Relaxed crystal structures

YbGa (Pm-3m), relaxed in r2SCAN:
{"group": "Pm-3m", "cell": {"a": 3.561}, "sites": [["Yb", "1a", 0, 0, 0], ["Ga", "1b", 0.5, 0.5, 0.5]]}

YbGa4 (C2/m), relaxed in r2SCAN:
{"group": "C2/m", "cell": {"a": 6.074, "b": 6.045, "c": 6.025, "beta": 119.03}, "sites": [["Yb", "2a", 0, 0, 0], ["Ga", "4h", 0, 0.2313, 0.5], ["Ga", "4i", 0.4056, 0, 0.7702]]}

YbGa2 (P6/mmm), relaxed in r2SCAN:
{"group": "P6/mmm", "cell": {"a": 4.322, "c": 3.787}, "sites": [["Yb", "1a", 0, 0, 0], ["Ga", "2d", "1/3", "2/3", 0.5]]}

YbGa4 (I4/mmm), relaxed in r2SCAN:
{"group": "I4/mmm", "cell": {"a": 4.287, "c": 10.529}, "sites": [["Yb", "2a", 0, 0, 0], ["Ga", "4d", 0, 0.5, 0.25], ["Ga", "4e", 0, 0, 0.3852]]}

YbGa3 (Pm-3m), relaxed in r2SCAN:
{"group": "Pm-3m", "cell": {"a": 4.189}, "sites": [["Yb", "1a", 0, 0, 0], ["Ga", "3c", 0, 0.5, 0.5]]}

YbGa6 (P4/nbm), relaxed in r2SCAN:
{"group": "P4/nbm", "origin": 2, "cell": {"a": 5.947, "c": 7.63}, "sites": [["Yb", "2c", 0.75, 0.25, 0], ["Ga", "4g", 0.25, 0.25, 0.1579], ["Ga", "8m", 0.4729, 0.5271, 0.342]]}

YbGa2 (Fd-3m), relaxed in r2SCAN:
{"group": "Fd-3m", "origin": 2, "cell": {"a": 7.746}, "sites": [["Yb", "8a", 0.125, 0.125, 0.125], ["Ga", "16d", 0.5, 0.5, 0.5]]}

Yb3Ga8 (Immm), relaxed in r2SCAN:
{"group": "Immm", "cell": {"a": 4.122, "b": 4.26, "c": 25.311}, "sites": [["Yb", "2a", 0, 0, 0], ["Yb", "4j", 0.5, 0, 0.3544], ["Ga", "4i", 0, 0, 0.452], ["Ga", "4j", 0.5, 0, 0.0943], ["Ga", "4j", 0.5, 0, 0.1902], ["Ga", "4i", 0, 0, 0.2515]]}

YbGa3 (I4/mmm), relaxed in r2SCAN:
{"group": "I4/mmm", "cell": {"a": 4.177, "c": 8.843}, "sites": [["Yb", "2a", 0, 0, 0], ["Ga", "2b", 0, 0, 0.5], ["Ga", "4d", 0, 0.5, 0.25]]}

YbGa (Cmcm), relaxed in r2SCAN:
{"group": "Cmcm", "cell": {"a": 4.04, "b": 11.114, "c": 4.281}, "sites": [["Yb", "4c", 0, 0.1451, 0.25], ["Ga", "4c", 0, 0.429, 0.25]]}
